Relaxed structures from a DFT study of Ir on Al's site in GaAlAs2 (P-4m2)

They can include metastable forms and reference structures, such as a clean host or a free molecule. Learned potentials proposed many of the starting structures, and made any amorphous part.

A periodic cell (Al11As24Ga12Ir), relaxed in r2SCAN:
48
Lattice="-4.0142 -8.0284 -5.6691 4.0142 -8.0284 5.6691 -8.0284 4.0142 5.6691" pbc="T T T"
Ga -4.029 -8.009 -5.631
Al -6.179 -6.007 -2.804
As -1.994 -7.894 -1.546
As -2.024 -4.156 -1.535
As -2.014 -12.029 -1.413
As -6.034 -8.033 -1.441
As -6.059 -3.989 -1.411
Ga -3.995 -7.998 -0.059
Ga -4.005 -4.055 -0.052
Ga -0.015 -12.046 0.038
Ga -8.001 -8.044 0.03
Ga -8.029 -3.991 0.077
As -4.024 -10.011 1.394
As -0.044 -10.011 1.402
As -7.989 -6.035 1.443
As -4.016 -6.031 1.414
As -0.007 -6.027 1.411
As -3.923 -2.024 1.365
As 0.02 -2.03 1.379
As -0.142 -14.041 1.539
As -7.904 -2.011 1.58
Ir -10.054 -2.003 2.634
Al -2.037 -10.022 2.832
Al 1.969 -10.048 2.803
Al -10.019 -6.008 2.794
Al -2.01 -6.025 2.829
Al 1.996 -6.02 2.825
Al -1.962 -2.008 2.813
Al -6.006 -10.021 2.86
Al -5.993 -6.04 2.873
Al -5.851 -2.023 2.853
As -2.005 -4.011 4.23
As -6.019 -12.016 4.299
As -6.011 -8.042 4.309
As -2.027 -8.03 4.26
As 1.995 -8.034 4.26
As -5.981 -4.021 4.258
As -5.977 -0.011 4.255
Ga -8.039 -3.986 5.605
Ga -8.04 -0.04 5.598
Ga -4.002 -8.047 5.749
Ga -0.016 -8.019 5.672
Ga -3.99 -4.015 5.687
Ga -0.016 -4.001 5.667
As -4.026 -6.009 7.124
As -0.095 -6.008 7.084
As -4.002 -2.017 7.119
Al -2.044 -6.007 8.558

A periodic cell (Al11As24Ga12Ir, atomic moments summing to 1.3 μB), relaxed in r2SCAN:
48
Lattice="-4.0142 -8.0284 -5.6691 4.0142 -8.0284 5.6691 -8.0284 4.0142 5.6691" pbc="T T T"
Al -6.01 -6.021 -2.835
As -2.011 -12.014 -1.428
As -6.025 -8.02 -1.418
As -2.006 -7.946 -1.4
As -2.017 -4.1 -1.4
As -6.013 -4.013 -1.424
Ga -4.023 -8.015 0.019
Ga 0.005 -8.016 0.016
Ga -8.029 -4.006 -0.019
Ga -4.023 -4.023 0.023
Ga 0.003 -4.024 0.009
As 0.03 -14.047 1.439
As -4.01 -10.04 1.42
As -0.004 -10.05 1.412
As -8.03 -6.006 1.41
As 0.005 -6.018 1.447
As -8.055 -2.008 1.435
As -4.015 -1.999 1.427
As -0.014 -1.99 1.415
As -4.028 -6.019 1.45
Al -6.019 -10.034 2.827
Al -2.001 -10.041 2.834
Al -10.038 -5.973 2.809
Al -6.038 -6.01 2.846
Al -2.009 -6.013 2.844
Ir -10.034 -2.007 2.831
Al -6.032 -2.006 2.835
Al -2.011 -1.997 2.844
As -6.021 -12.047 4.228
As 2.012 -8.058 4.241
As -6.026 -8.029 4.233
As -1.998 -8.031 4.236
As -2.013 -4.007 4.25
As -6.027 0.003 4.244
As -6.029 -4.006 4.252
Ga -4.014 -8.042 5.645
Ga -8.017 -12.039 5.655
Ga -8.023 -8.032 5.657
Ga 0.006 -8.034 5.666
Ga -4.022 -4.014 5.673
Ga -0.002 -4.012 5.667
Ga -4.022 0.004 5.668
As -4.009 -6.039 7.076
As 0.009 -6.024 7.081
As -4.015 -2.006 7.091
Al -6.017 -6.073 8.476
Al -2.003 -6.029 8.492
Al -6.017 -2.005 8.507

A periodic cell (Al11As24Ga12Ir, charge +2), relaxed in r2SCAN:
48
Lattice="-4.0142 -8.0284 -5.6691 4.0142 -8.0284 5.6691 -8.0284 4.0142 5.6691" pbc="T T T"
Al -6.017 -6.015 -2.783
Ir -2 -6.022 -2.797
As -2.018 -8.02 -1.467
As -2.03 -4.042 -1.454
As -1.992 -12.052 -1.407
As -6.03 -8.04 -1.44
As -6.05 -3.985 -1.411
Ga -4.058 -8.014 0.003
Ga -8.082 -4.057 -0.019
Ga -4.063 -4.032 0.009
As -4.001 -10.036 1.393
As -0.011 -10.026 1.418
As -8.029 -6.039 1.395
As -4.012 -6.026 1.418
As -0.009 -6.032 1.43
As -4.043 -2.01 1.407
As -0.035 -2.027 1.399
As 0.099 -14.049 1.467
As -8.12 -2.006 1.454
Al -6.016 -10.023 2.8
Al -2.019 -10.019 2.832
Al -10.042 -6.071 2.762
Al -6.03 -6.015 2.813
Al -2.015 -6.023 2.843
Al -2.034 -2.023 2.829
Al -6.031 -2.023 2.872
As -6.025 -12.033 4.208
As -6.01 -8.026 4.217
As -6.011 -4.033 4.242
As -1.998 -4.018 4.236
As -6.016 0.004 4.228
As -2.009 -8.036 4.259
As 2.01 -8.028 4.271
Ga -7.981 -7.976 5.642
Ga -4.036 -7.984 5.645
Ga -8 -0.04 5.65
Ga -7.995 3.965 5.641
Ga -0.003 -8.03 5.675
Ga -8.001 -3.995 5.653
Ga -3.995 -4.01 5.654
Ga 0.004 -4.015 5.657
Ga -4.017 -0.025 5.652
As -3.987 -6.014 7.08
As 0.044 -6.019 7.075
As -4.012 -2.015 7.076
Al -6.003 -5.984 8.443
Al -1.973 -6.027 8.485
Al -6.009 -2.012 8.482

A periodic cell (Al11As24Ga12Ir, charge -2, atomic moments summing to 1.3 μB), relaxed in r2SCAN:
48
Lattice="-4.0142 -8.0284 -5.6691 4.0142 -8.0284 5.6691 -8.0284 4.0142 5.6691" pbc="T T T"
Al -2.004 -9.978 -2.807
Al -6.07 -6.02 -2.848
As -1.988 -7.918 -1.494
As -1.993 -4.126 -1.5
As -2.032 -12.03 -1.443
As -6.008 -8.016 -1.41
As -6.005 -4.022 -1.421
Ga -0.032 -16.026 0.024
Ga -0.04 -12.086 0.02
Ga -8.018 -8.009 0.013
Ga -3.944 -8.031 -0.024
Ga -0.048 -8.041 -0.023
Ga -7.995 -3.97 0.044
Ga -3.945 -4.013 -0.038
Ga -0.05 -3.99 -0.026
As -0.082 -14.057 1.442
As -0.011 -10.061 1.414
As -4.023 -10.043 1.434
As -8.017 -6.011 1.447
As -4.014 -6.019 1.419
As 0.006 -6.014 1.398
As -3.961 -1.998 1.416
As 0.024 -1.987 1.425
As -7.97 -2.006 1.495
Ir -10.065 -2.008 2.679
Al -2.003 -10.055 2.835
Al -1.995 -6.016 2.815
Al 1.986 -6.021 2.829
Al -5.958 -1.998 2.83
Al -1.973 -1.98 2.836
Al 1.973 -10.091 2.856
Al -6.019 -10.04 2.867
Al -6.004 -6.028 2.857
As -2.005 -8.025 4.225
As 1.991 -8.042 4.223
As -2.013 -4.007 4.239
As -6.023 -12.042 4.285
As -6.025 -8.034 4.28
As -6.019 -4.008 4.254
As -6.016 0.003 4.262
Ga -3.991 -8.074 5.708
Ga -0.002 -8.027 5.663
Ga -4.02 -4.022 5.683
Ga -0.01 -4.015 5.673
As -4.041 -6.028 7.105
As -0.062 -6.024 7.093
As -4.011 -2.004 7.105
Al -2.045 -6.015 8.53

A periodic cell (Al11As24Ga12Ir, charge -4), relaxed in r2SCAN:
48
Lattice="-4.0142 -8.0284 -5.6691 4.0142 -8.0284 5.6691 -8.0284 4.0142 5.6691" pbc="T T T"
Al -5.914 -6.035 -2.903
Al -2.01 -9.945 -2.754
As -2.043 -12.036 -1.454
As -5.981 -7.997 -1.383
As -1.979 -7.938 -1.422
As -5.935 -4.057 -1.443
As -1.962 -4.102 -1.44
Ga -0.041 -15.989 0.022
Ga -0.04 -12.161 0.022
Ga -3.915 -8.063 0.024
Ga -0.054 -8.08 0.023
Ga -8.022 -7.988 0.01
Ga -3.904 -3.976 -0.009
Ga -7.945 -3.949 0.012
Ga -0.052 -3.926 0.027
As 0.022 -10.126 1.421
As -4.004 -6.008 1.426
As 0.029 -5.998 1.373
As 0.147 -14.08 1.469
As -4.017 -10.09 1.472
As -8.036 -5.989 1.455
As -8.062 -2.004 1.454
As -3.999 -1.96 1.468
As 0.027 -1.929 1.477
Al -1.96 -10.085 2.833
Al -6.006 -6.028 2.849
Al -1.965 -6.006 2.797
Al 1.982 -6.018 2.829
Ir -9.972 -2.012 2.842
Al -6.062 -1.973 2.813
Al -6.015 -10.067 2.883
Al 1.978 -10.127 2.891
Al -1.982 -1.95 2.858
As -1.964 -8.02 4.181
As 1.988 -8.046 4.192
As -6.049 -3.998 4.243
As -2.014 -4.003 4.245
As -6.017 -12.071 4.283
As -6.017 -8.037 4.262
As -6.039 0.019 4.268
Ga -3.956 -8.098 5.678
Ga 0.016 -8.028 5.656
Ga -4.044 -4.032 5.676
Ga -0.003 -4.04 5.685
As -4.045 -6.045 7.099
As -0.004 -6.044 7.108
As -4.006 -2.004 7.102
Al -2.027 -6.019 8.509

A periodic cell (Al11As24Ga12Ir, charge -3, atomic moments summing to 0.6 μB), relaxed in r2SCAN:
48
Lattice="-4.0142 -8.0284 -5.6691 4.0142 -8.0284 5.6691 -8.0284 4.0142 5.6691" pbc="T T T"
Al -5.964 -6.035 -2.876
Al -1.998 -9.925 -2.777
As -2.025 -12.014 -1.447
As -5.986 -8.004 -1.38
As -1.98 -7.888 -1.426
As -5.947 -4.05 -1.427
As -1.975 -4.15 -1.431
Ga -0.022 -16.013 0.014
Ga -4.01 -12.053 0.015
Ga -0.025 -12.124 0.018
Ga -0.046 -8.06 0.022
Ga -8.023 -7.997 0.013
Ga -3.924 -8.041 0.028
Ga -7.96 -3.962 0
Ga -3.919 -3.985 0.008
Ga -0.048 -3.96 0.026
As 0.05 -14.074 1.439
As 0.019 -10.101 1.422
As -8.023 -5.989 1.445
As -4.009 -6.006 1.446
As 0.028 -6.008 1.411
As -8.019 -2.015 1.442
As -4.011 -10.071 1.463
As -3.983 -1.968 1.464
As 0.029 -1.95 1.459
Al -1.969 -10.078 2.842
Al -1.975 -6.007 2.82
Al 1.994 -6.021 2.847
Ir -10.009 -2.004 2.767
Al -6.032 -1.98 2.82
Al 1.997 -10.151 2.87
Al -6.014 -10.06 2.87
Al -6.01 -6.021 2.86
Al -1.974 -1.957 2.86
As 2.01 -8.069 4.204
As -1.972 -8.023 4.205
As -6.014 -12.067 4.271
As -6.016 -8.039 4.26
As -6.039 -3.996 4.254
As -2.007 -4.001 4.252
As -6.036 0.012 4.271
Ga -3.966 -8.1 5.67
Ga 0.022 -8.034 5.662
Ga -4.034 -4.025 5.681
As -4.028 -6.052 7.087
As -0.009 -6.038 7.1
As -4.009 -2.004 7.106
Al -2.023 -6.027 8.509

A periodic cell (Al11As24Ga12Ir, charge -1, atomic moments summing to 0.7 μB), relaxed in r2SCAN:
48
Lattice="-4.0142 -8.0284 -5.6691 4.0142 -8.0284 5.6691 -8.0284 4.0142 5.6691" pbc="T T T"
Ga -4.027 -8 -5.631
Al -2.009 -9.977 -2.832
Al -6.113 -6.022 -2.826
As -2.008 -7.888 -1.467
As -2.003 -4.154 -1.529
As -2.032 -12.016 -1.437
As -6.025 -8.026 -1.416
As -6.041 -4.011 -1.407
Ga -0.033 -12.063 0.011
Ga -8.02 -8.011 0.023
Ga -3.982 -8.037 -0.013
Ga -0.036 -8.032 -0.02
Ga -3.979 -4.068 -0.046
Ga -8.024 -3.959 0.065
As -4.026 -10.049 1.429
As -0.02 -10.049 1.411
As -8.014 -6.003 1.449
As -4.023 -6.036 1.434
As 0.009 -6.023 1.414
As -3.939 -2.034 1.382
As 0.014 -2.013 1.395
As -0.106 -14.015 1.482
As -7.945 -1.954 1.519
Ir -10.057 -2.012 2.67
Al 1.988 -10.082 2.809
Al -2.012 -10.048 2.835
Al -1.996 -6.016 2.82
Al 1.997 -6.015 2.833
Al -5.916 -2.011 2.827
Al -1.972 -1.996 2.829
Al -6.016 -10.031 2.866
Al -6.011 -6.027 2.872
As -1.99 -8.025 4.223
As 2.013 -8.046 4.244
As -2.015 -4.01 4.239
As -5.998 -0.003 4.249
As -6.024 -12.032 4.288
As -6.015 -8.034 4.289
As -6.017 -4.006 4.258
Ga -8.051 -0.028 5.618
Ga -3.973 -8.049 5.694
Ga 0.005 -8.039 5.664
Ga -4.018 -4.006 5.683
Ga -0.016 -4.018 5.669
As -4.023 -6.017 7.094
As -0.067 -6.031 7.085
As -4.007 -1.999 7.112
Al -2.04 -6.013 8.532

A periodic cell (Al11As24Ga12Ir, charge -1, atomic moments summing to 2 μB), relaxed in r2SCAN:
48
Lattice="-4.0142 -8.0284 -5.6691 4.0142 -8.0284 5.6691 -8.0284 4.0142 5.6691" pbc="T T T"
Al -2.012 -10.019 -2.824
Al -5.998 -6.02 -2.846
Ir -2.006 -6.017 -2.826
As -2.017 -12.045 -1.43
As -6.018 -8.02 -1.42
As -2.01 -8.008 -1.433
As -6.008 -4.018 -1.424
As -2.005 -4.033 -1.432
Ga -0.006 -16.041 0.006
Ga -0.005 -12.064 0.003
Ga -8.029 -8.016 -0.001
Ga -3.995 -8.038 0.001
Ga -0.026 -8.042 -0.005
Ga -8.018 -3.994 0.008
Ga -3.99 -4.003 -0.003
Ga -0.022 -3.993 -0.003
As 0.038 -14.054 1.434
As 0.003 -10.055 1.421
As -4.017 -10.048 1.431
As -8.035 -6.013 1.423
As -4.019 -6.019 1.42
As 0.001 -6.017 1.406
As -8.056 -2.006 1.441
As -4.017 -1.995 1.433
As 0.001 -1.99 1.429
Al 2.004 -10.052 2.839
Al -6.022 -10.039 2.846
Al -1.997 -10.047 2.835
Al -6.024 -6.016 2.835
Al -2.002 -6.016 2.821
Al 1.996 -6.021 2.826
Al -6.038 -2 2.834
Al -2.005 -1.993 2.839
As -6.023 -12.048 4.249
As -6.022 -8.023 4.243
As -2 -8.025 4.229
As 2.004 -8.03 4.237
As -6.031 -4.011 4.247
As -2.014 -4.012 4.241
As -6.029 0.006 4.25
Ga -4.005 -8.051 5.671
Ga 0.002 -8.03 5.666
Ga -4.023 -4.015 5.672
Ga -0.004 -4.019 5.668
As -4.017 -6.028 7.084
As -0.001 -6.026 7.089
As -4.014 -2.002 7.091
Al -2.011 -6.021 8.504

A periodic cell (Al11As24Ga12Ir, charge +1, atomic moments summing to 0.6 μB), relaxed in r2SCAN:
48
Lattice="-4.0142 -8.0284 -5.6691 4.0142 -8.0284 5.6691 -8.0284 4.0142 5.6691" pbc="T T T"
Al -6.094 -6.002 -2.795
As -1.995 -7.962 -1.477
As -2.023 -4.078 -1.469
As -2.004 -12.029 -1.404
As -6.036 -8.027 -1.438
As -6.055 -3.979 -1.406
Ga -4.021 -12.024 0
Ga -8.021 -8.038 0.009
Ga -4.031 -7.999 -0.026
Ga -12.031 -4.011 0.01
Ga -8.058 -4.016 0.03
Ga -4.04 -4.032 -0.011
As -4.016 -10.01 1.401
As -0.029 -10.018 1.424
As -8.012 -6.026 1.423
As -4.018 -6.022 1.419
As -0.008 -6.021 1.434
As -3.985 -2.008 1.397
As -0.009 -2.011 1.395
As -0.023 -14.032 1.509
As -8.012 -2.005 1.521
Al -6.014 -10.014 2.838
Al -2.033 -10.01 2.841
Al -10.033 -6.028 2.784
Al -6.015 -6.017 2.85
Al -2.018 -6.014 2.843
Ir -10.042 -1.999 2.791
Al -1.998 -2.009 2.83
Al -5.95 -2.014 2.866
As -2.003 -4.007 4.243
As -6.002 0.004 4.248
As -6.023 -12.02 4.256
As -6.014 -8.023 4.269
As -2.025 -8.021 4.267
As 1.999 -8.022 4.278
As -5.998 -4.017 4.259
Ga -8.016 -0.029 5.642
Ga -8.015 -7.999 5.682
Ga -4.025 -8.01 5.706
Ga -0.017 -8.016 5.682
Ga -8.009 -3.988 5.654
Ga -3.994 -4.004 5.679
As -4.008 -6.005 7.107
As -0.025 -6.003 7.084
As -4.009 -2.005 7.103
Al -6.03 -5.998 8.467
Al -2.009 -6.011 8.525
Al -6.02 -2 8.499

A periodic cell (Al23As48Ga24Ir, charge -1, atomic moments summing to 1.9 μB), relaxed in r2SCAN:
96
Lattice="8.0284 0 -11.3381 4.0142 12.0426 -5.6691 8.0284 4.0142 11.3381" pbc="T T T"
Al 10.05 10.04 -14.171
As 10.038 8.029 -12.76
As 10.052 12.042 -12.752
As 14.046 12.075 -12.783
Ga 8.026 0.029 -11.328
Ga 8.03 3.985 -11.326
Ga 8.031 8.019 -11.334
Ga 12.044 8.023 -11.33
Ga 8.04 12.043 -11.342
Ga 12.076 12.033 -11.341
As 8.065 2.009 -9.887
As 8.038 6.014 -9.918
As 12.037 6.016 -9.918
As 8.03 10.037 -9.919
As 12.039 10.025 -9.906
As 16.056 14.051 -9.921
Al 6.049 2.004 -8.508
Ir 10.042 1.998 -8.508
Al 6.036 6.012 -8.502
Al 10.038 5.996 -8.491
Al 6.025 10.038 -8.501
Al 10.036 10.033 -8.501
Al 14.05 10.027 -8.504
As 6.038 4.01 -7.084
As 10.039 3.969 -7.122
As 6.026 8.026 -7.091
As 10.031 8.027 -7.095
As 14.044 8.024 -7.086
As 6.024 12.036 -7.083
As 10.034 12.045 -7.101
As 14.05 12.042 -7.094
Ga 4.031 4.012 -5.668
Ga 8.068 4.021 -5.679
Ga 12.012 4.017 -5.682
Ga 4.018 8.038 -5.666
Ga 8.032 8.035 -5.662
Ga 12.031 8.024 -5.666
Ga 16.056 12.043 -5.671
Ga 8.035 12.075 -5.656
Ga 12.037 12.056 -5.678
As 8.03 2.011 -4.258
As 8.023 10.048 -4.252
As 12.035 10.048 -4.257
As 4.018 2.007 -4.242
As 4.019 6.026 -4.25
As 8.028 6.029 -4.242
As 12.05 6.023 -4.239
As 4.024 10.05 -4.25
As 16.059 10.039 -4.244
As 12.046 14.056 -4.239
As 16.068 14.057 -4.248
Al 2.014 2.003 -2.82
Al 6.036 2.007 -2.841
Al 10.034 2.007 -2.845
Al 2.014 6.014 -2.831
Al 6.027 6.023 -2.834
Al 10.037 6.026 -2.834
Al 14.05 6.025 -2.827
Al 10.026 10.041 -2.838
Al 14.041 10.037 -2.841
Al 6.024 10.054 -2.821
Al 14.057 14.047 -2.836
As 2.011 4.016 -1.416
As 6.024 4.014 -1.433
As 10.037 4.014 -1.422
As 14.05 4.007 -1.431
As 6.014 8.026 -1.421
As 10.028 8.034 -1.417
As 14.05 8.039 -1.423
As 10.023 12.045 -1.418
As 14.048 12.041 -1.419
Ga 4.023 3.992 0.01
Ga 8.025 4.01 -0.005
Ga 12.047 4.024 -0.004
Ga 8.017 8.029 0.003
Ga 12.041 8.027 -0.002
Ga 7.995 12.04 -0.011
Ga 12.03 12.039 -0.004
As 3.983 2.016 1.444
As 8.024 6.019 1.422
As 12.046 6.027 1.431
As 8.036 10.036 1.432
As 12.049 10.036 1.428
As 12.046 14.053 1.419
Al 5.998 2.006 2.825
Al 6.012 6.013 2.834
Al 10.033 6.018 2.834
Al 10.04 10.026 2.841
Al 10.029 14.045 2.824
As 6.01 4.01 4.249
As 10.038 12.04 4.248
As 10.037 4.012 4.252
As 10.042 8.021 4.259
Ga 8.019 4.02 5.663
Ga 8.025 8.025 5.672
As 8.034 6.023 7.101

A periodic cell (Al23As48Ga24Ir), relaxed in r2SCAN:
96
Lattice="8.0284 0 -11.3381 4.0142 12.0426 -5.6691 8.0284 4.0142 11.3381" pbc="T T T"
Al 10.05 10.043 -14.169
Al 10.03 6.01 -14.138
As 14.088 12.202 -12.885
As 10.03 8.035 -12.754
As 10.013 12.051 -12.761
Ga 12.049 8.037 -11.356
Ga 12.072 12.085 -11.417
Ga 8.028 0.044 -11.283
As 12.061 10.062 -9.961
As 8.004 6.031 -9.921
As 12.042 6.024 -9.931
As 8.023 10.04 -9.9
As 16.074 14.047 -9.933
As 7.896 2.043 -9.791
Ir 10.044 2.009 -8.735
Al 10.024 5.976 -8.546
Al 10.054 10.029 -8.527
Al 14.058 10.039 -8.533
Al 6.023 10.059 -8.471
Al 14.056 14.045 -8.534
As 10.008 3.855 -7.214
As 5.977 4.024 -7.079
As 6.014 8.033 -7.088
As 10.04 7.993 -7.119
As 14.05 8.033 -7.111
As 10.049 12.037 -7.096
As 14.069 12.039 -7.114
As 6.026 12.065 -7.042
Ga 4.006 0.002 -5.653
Ga 8.026 3.984 -5.725
Ga 12.021 3.964 -5.746
Ga 8.034 8.012 -5.691
Ga 12.043 8.015 -5.693
Ga 12.068 12.032 -5.69
Ga 16.064 12.035 -5.671
Ga 8.056 12.045 -5.641
As 8.027 2.004 -4.269
As 8.03 5.998 -4.28
As 12.032 5.99 -4.3
As 8.058 10.015 -4.265
As 12.056 10.022 -4.267
As 12.139 14.045 -4.284
As 16.093 14.05 -4.261
As 4.005 2.014 -4.237
As 3.999 6.03 -4.228
As 4.02 10.043 -4.247
As 16.064 10.031 -4.238
Al 10.039 6.01 -2.871
Al 14.036 6.009 -2.861
Al 6.045 10.08 -2.875
Al 2.005 2.012 -2.81
Al 6.026 2.005 -2.843
Al 6.024 6.026 -2.844
Al 10.058 10.033 -2.847
Al 14.053 10.032 -2.836
Al 10.197 14.037 -2.82
Al 14.103 14.055 -2.841
As 10.041 4.009 -1.453
As 10.037 8.019 -1.453
As 1.997 4 -1.373
As 6.019 4.009 -1.417
As 14.059 4.03 -1.411
As 14.033 8.012 -1.435
As 6.029 8.065 -1.445
As 10.089 12.033 -1.422
As 14.057 12.047 -1.43
Ga 8.045 12.071 -0.062
Ga 4.018 3.978 0.045
Ga 8.044 4.017 -0.019
Ga 12.035 4.014 -0.016
Ga 8.033 8.029 -0.024
Ga 12.026 8.026 -0.013
Ga 16.023 8.02 0.028
Ga 12.072 12.041 0.02
Ga 16.049 12.055 0.002
As 7.997 6.023 1.402
As 11.953 6.019 1.398
As 12.037 10.026 1.422
As 8.024 10.05 1.375
As 12.056 14.056 1.435
As 4.159 1.974 1.535
Al 6.009 6.016 2.83
Al 9.983 6.025 2.833
Al 10.021 10.044 2.816
Al 14.033 10.037 2.84
Al 10.045 14.06 2.84
Al 13.898 6.036 2.857
As 6.047 4.006 4.239
As 10.038 4.018 4.248
As 10.016 8.039 4.239
As 10.037 12.045 4.241
Ga 8.04 4.02 5.682
Ga 8.018 8.034 5.666
Ga 12.01 8.041 5.685
Ga 12.037 12.045 5.673
As 8.034 6.029 7.096

A periodic cell (Al23As48Ga24Ir, charge +2), relaxed in r2SCAN:
96
Lattice="8.0284 0 -11.3381 4.0142 12.0426 -5.6691 8.0284 4.0142 11.3381" pbc="T T T"
As 10.03 8.028 -12.765
As 10.024 12.029 -12.753
As 14.059 12.112 -12.793
Ga 8.053 4.053 -11.356
Ga 12.035 8.042 -11.358
Ga 12.002 12.07 -11.325
As 8.091 2.004 -9.882
As 8.015 6.029 -9.922
As 12.059 6.037 -9.919
As 8.026 10.03 -9.918
As 12.049 10.042 -9.926
As 16.063 14.049 -9.894
Al 10.035 6.027 -8.556
Al 6.014 2.005 -8.451
Ir 10.029 2.011 -8.507
Al 10.025 10.031 -8.51
Al 14.045 10.043 -8.499
Al 14.052 14.05 -8.483
As 10.039 3.947 -7.12
As 6.008 4.025 -7.086
As 6.012 8.027 -7.095
As 10.04 8.006 -7.094
As 14.05 8.031 -7.099
As 6.023 12.039 -7.107
As 10.033 12.042 -7.075
As 14.041 12.043 -7.083
Ga 7.981 3.992 -5.652
Ga 12.091 3.989 -5.651
Ga 8.02 8.014 -5.693
Ga 12.049 8.022 -5.678
Ga 4.045 11.991 -5.677
Ga 8.002 11.994 -5.679
Ga 12.043 12.026 -5.655
Ga 16.049 12.037 -5.667
As 4.007 2.007 -4.257
As 8.036 6.018 -4.254
As 12.033 6.016 -4.256
As 12.016 14.045 -4.258
As 8.026 2.008 -4.227
As 4.013 6.019 -4.247
As 3.999 10.015 -4.245
As 8.041 10.013 -4.249
As 12.05 10.014 -4.24
As 16.053 10.032 -4.25
As 16.034 14.039 -4.245
Al 6.02 10.026 -2.881
Al 5.996 2.005 -2.828
Al 6.011 6.019 -2.838
Al 10.036 6.008 -2.83
Al 14.058 6.006 -2.845
Al 10.047 10.02 -2.833
Al 14.061 10.024 -2.827
Al 18.058 10.047 -2.848
Al 10.046 14.047 -2.787
Al 14.028 14.047 -2.83
Al 18.042 14.044 -2.839
As 2.01 4.014 -1.438
As 6.019 4.006 -1.402
As 10.04 4.012 -1.409
As 14.056 4.026 -1.399
As 6.028 8.044 -1.423
As 10.044 8.017 -1.425
As 14.051 8.003 -1.414
As 10.043 12.028 -1.421
As 14.042 12.036 -1.427
Ga 8.034 4.021 0.011
Ga 12.046 4.005 0.016
Ga 3.988 4.059 -0.01
Ga 8.04 8.022 -0.008
Ga 12.046 8.027 0.005
Ga 12.054 12.037 0.009
Ga 8.076 12.059 0.022
Ga 16.049 12.053 -0.016
Ga 16.036 16.051 0.006
As 8.048 6.027 1.425
As 12.073 6.019 1.418
As 8.01 10.028 1.41
As 12.038 10.033 1.421
As 12.04 14.045 1.42
As 3.949 2.002 1.46
Al 6.04 6.03 2.833
Al 10.058 6.025 2.841
Al 10.031 10.046 2.825
Al 14.038 10.039 2.831
Al 14.046 14.036 2.823
Al 10.058 14.051 2.855
As 6.034 4.024 4.246
As 10.031 4.014 4.242
As 10.024 8.037 4.237
As 10.026 12.041 4.248
Ga 8.043 4.012 5.679
Ga 8.023 8.034 5.664
Ga 12.018 8.033 5.669
Ga 12.033 12.024 5.656
As 8.027 6.024 7.078
Al 10.029 6.02 8.487

A periodic cell (Al23As48Ga24Ir, charge -2, atomic moments summing to 1.3 μB), relaxed in r2SCAN:
96
Lattice="8.0284 0 -11.3381 4.0142 12.0426 -5.6691 8.0284 4.0142 11.3381" pbc="T T T"
Al 10.057 10.045 -14.162
Al 10.035 6.006 -14.139
As 14.051 12.162 -12.863
As 10.043 12.052 -12.753
As 10.037 8.031 -12.746
Ga 12.113 12.035 -11.386
Ga 8.029 8.019 -11.319
Ga 12.052 8.016 -11.319
Ga 8.044 12.044 -11.33
As 7.938 2.006 -9.87
As 8.025 6.009 -9.91
As 12.027 6.005 -9.914
As 8.023 10.037 -9.902
As 12.046 10.031 -9.917
As 16.051 14.045 -9.947
Ir 10.019 2.007 -8.687
Al 6.022 6.017 -8.495
Al 10.029 5.969 -8.478
Al 10.048 10.027 -8.504
Al 14.052 10.021 -8.509
Al 6.018 10.058 -8.475
As 10.033 3.893 -7.192
As 6.025 4.011 -7.084
As 6.022 8.033 -7.081
As 10.026 8.019 -7.096
As 14.041 8.023 -7.081
As 10.044 12.039 -7.107
As 14.062 12.041 -7.106
As 6.018 12.056 -7.051
Ga 4.028 4.016 -5.659
Ga 8.095 4.016 -5.715
Ga 11.974 4.014 -5.72
Ga 4.013 8.042 -5.655
Ga 8.034 8.042 -5.652
Ga 12.024 8.023 -5.664
Ga 16.058 12.039 -5.668
Ga 12.05 12.053 -5.69
Ga 8.052 12.094 -5.635
As 8.029 2.002 -4.278
As 8.026 6.024 -4.253
As 12.035 6.018 -4.251
As 12.033 10.049 -4.263
As 12.102 14.049 -4.253
As 16.089 14.057 -4.253
As 4.018 2.008 -4.232
As 4.006 6.026 -4.234
As 4.023 10.049 -4.244
As 16.058 10.032 -4.235
As 8.024 10.053 -4.248
Al 10.032 2.006 -2.867
Al 2.01 2.009 -2.805
Al 6.048 2.008 -2.843
Al 6.032 6.03 -2.835
Al 10.029 6.035 -2.842
Al 14.027 6.029 -2.833
Al 14.032 10.044 -2.841
Al 6.026 10.088 -2.811
Al 10.027 10.052 -2.837
Al 10.093 14.048 -2.845
Al 14.09 14.053 -2.837
As 2 4.005 -1.381
As 6.024 4.02 -1.436
As 10.029 4.014 -1.442
As 14.033 4.007 -1.443
As 6.013 8.039 -1.427
As 10.017 8.039 -1.424
As 14.032 8.044 -1.433
As 10.033 12.049 -1.414
As 14.052 12.047 -1.415
Ga 7.961 12.039 -0.051
Ga 4.033 3.962 0.037
Ga 8.026 4.006 -0.014
Ga 12.031 4.024 -0.018
Ga 16.024 4.06 0.028
Ga 8.009 8.026 0.006
Ga 12.024 8.028 -0.009
Ga 16.023 7.984 0.033
Ga 12.033 12.038 0.004
As 7.992 6.011 1.418
As 11.975 6.022 1.417
As 8.03 10.035 1.421
As 12.039 10.029 1.43
As 12.044 14.052 1.429
As 4.082 2.005 1.485
Al 5.994 6.008 2.843
Al 9.99 6.019 2.835
Al 13.986 6.024 2.825
Al 10.026 10.029 2.838
Al 10.011 14.048 2.815
As 10.036 12.044 4.247
As 6.016 4.005 4.255
As 10.038 4.014 4.256
As 10.037 8.026 4.259
Ga 8.017 4.021 5.673
Ga 8.023 8.023 5.676
As 8.028 6.023 7.111
